Relaxed structures: Ibam Ba2ZnAs2(010) on C2/m HgCdO2(100)

1 cell of Ba2ZnAs2(010) on 2 of HgCdO2(100), with [001] along [001]; the film is strained by +0.7% and −1.2% in the plane and +0.2% along its normal. The learned potential PET-MAD placed the film on the substrate, for up to three pairs of terminations. DFT then relaxed up to 6 Å on each side of the interface, with the rest of the substrate held and the rest of the film rigid, and the same atoms of each slab alone.

The interface (16 As, 16 Ba, 16 Cd, 16 Hg, 32 O and 8 Zn atoms), relaxed in r2SCAN+rVV10:
104
Lattice="0 6.4658 0 -6.9265 0 0 0 0 61.44" pbc="T T F"
O -5.194 3.6 6.732
O -1.731 3.6 6.732
Hg -5.194 5.488 7.256
Hg -1.73 5.488 7.256
Cd -3.464 2.368 7.364
Cd 0 2.368 7.364
O -5.196 0.922 7.807
O -1.732 0.922 7.807
O -6.926 2.713 9.608
O -3.463 2.713 9.608
Cd -5.196 1.331 10.143
Cd -1.732 1.331 10.143
Hg -3.463 4.574 10.221
Hg 0 4.574 10.221
O -3.465 6.443 10.814
O -0.002 6.443 10.814
O -5.195 1.889 12.383
O -1.732 1.889 12.383
Cd -3.463 0.526 13.069
Cd 0 0.526 13.069
Hg -5.195 3.759 13.069
Hg -1.732 3.759 13.069
O -5.195 5.628 13.754
O -1.732 5.628 13.754
O -3.463 1.137 15.297
O 0 1.137 15.297
Hg -3.463 3.007 15.983
Hg 0 3.007 15.983
Cd -5.195 6.24 15.983
Cd -1.732 6.24 15.983
O -3.463 4.877 16.668
O 0 4.877 16.668
O -5.195 0.385 18.211
O -1.732 0.385 18.211
Hg -5.195 2.255 18.897
Hg -1.732 2.255 18.897
Cd -3.463 5.488 18.897
Cd 0 5.488 18.897
O -5.195 4.125 19.582
O -1.732 4.125 19.582
O -3.463 6.099 21.125
O 0 6.099 21.125
Hg -3.463 1.503 21.811
Hg 0 1.503 21.811
Cd -5.195 4.736 21.811
Cd -1.732 4.736 21.811
O -3.463 3.373 22.496
O 0 3.373 22.496
O -5.17 5.308 24.107
O -1.762 5.287 24.113
Hg -1.788 0.696 24.747
Cd -6.916 3.905 24.687
Cd -3.477 3.917 24.676
Hg -5.138 0.708 24.779
O -5.136 2.585 25.445
O -1.784 2.586 25.363
O -0.002 4.387 26.922
Cd -1.728 3.108 27.543
Hg -0.005 6.292 27.477
Cd -5.267 3.053 27.665
O -3.517 4.557 27.94
Hg -3.553 0.06 28.287
O -0.065 1.658 28.263
O -3.418 2.054 28.484
Ba -3.497 3.709 30.583
Ba -0.653 0.661 30.715
As -6.904 3.817 31.148
As -4.131 0.476 31.318
Zn -5.521 2.18 32.642
Zn -5.547 5.367 32.639
As -0.017 0.563 34.083
As -4.179 3.765 34.11
Ba -3.433 0.525 34.516
Ba -0.776 3.775 34.456
Ba -0.018 0.439 37.483
Ba -4.249 3.662 37.482
As -3.512 0.415 37.896
As -0.759 3.683 37.893
Zn -2.134 2.051 39.348
Zn -2.132 5.282 39.359
As -0.753 0.449 40.809
As -3.511 3.65 40.81
Ba -4.248 0.431 41.222
Ba -0.016 3.67 41.224
Ba -0.786 0.429 44.215
Ba -3.481 3.672 44.216
As -4.222 0.451 44.626
As -0.049 3.648 44.629
Zn -5.595 2.049 46.092
Zn -5.597 5.284 46.081
As -0.048 0.417 47.543
As -4.216 3.682 47.542
Ba -3.48 0.437 47.956
Ba -0.785 3.664 47.955
Ba -6.926 0.434 50.909
Ba -4.273 3.671 50.903
As -3.54 0.434 51.355
As -0.733 3.665 51.353
Zn -2.138 2.053 52.742
Zn -2.135 5.285 52.74
As -0.74 0.433 54.199
As -3.532 3.668 54.198
Ba -4.122 0.436 54.656
Ba -0.146 3.667 54.655

The strained slab of Ibam Ba2ZnAs2(010) alone (16 As, 16 Ba and 8 Zn atoms), relaxed in r2SCAN+rVV10:
40
Lattice="0 6.4658 0 -6.9265 0 0 0 0 38.4" pbc="T T F"
Ba -0.641 0.62 7.29
Ba -3.543 3.853 7.292
As -4.135 0.62 7.703
As -0.049 3.853 7.702
Zn -5.555 2.236 9.149
Zn -5.556 5.47 9.149
As -0.027 0.621 10.566
As -4.158 3.852 10.566
Ba -3.422 0.618 10.969
Ba -0.762 3.854 10.968
Ba -6.904 0.623 13.964
Ba -4.209 3.846 13.963
As -3.471 0.599 14.377
As -0.718 3.867 14.374
Zn -2.093 2.235 15.829
Zn -2.091 5.466 15.84
As -0.713 0.633 17.29
As -3.471 3.834 17.291
Ba -4.208 0.615 17.704
Ba -6.903 3.854 17.705
Ba -0.746 0.613 20.696
Ba -3.441 3.856 20.697
As -4.182 0.634 21.107
As -0.008 3.832 21.11
Zn -5.555 2.233 22.573
Zn -5.557 5.468 22.562
As -0.008 0.601 24.024
As -4.176 3.866 24.023
Ba -3.439 0.621 24.438
Ba -0.744 3.848 24.436
Ba -6.885 0.618 27.39
Ba -4.232 3.855 27.384
As -3.5 0.618 27.836
As -0.693 3.849 27.834
Zn -2.098 2.237 29.223
Zn -2.095 5.469 29.222
As -0.7 0.617 30.68
As -3.492 3.852 30.679
Ba -4.081 0.62 31.137
Ba -0.106 3.851 31.136
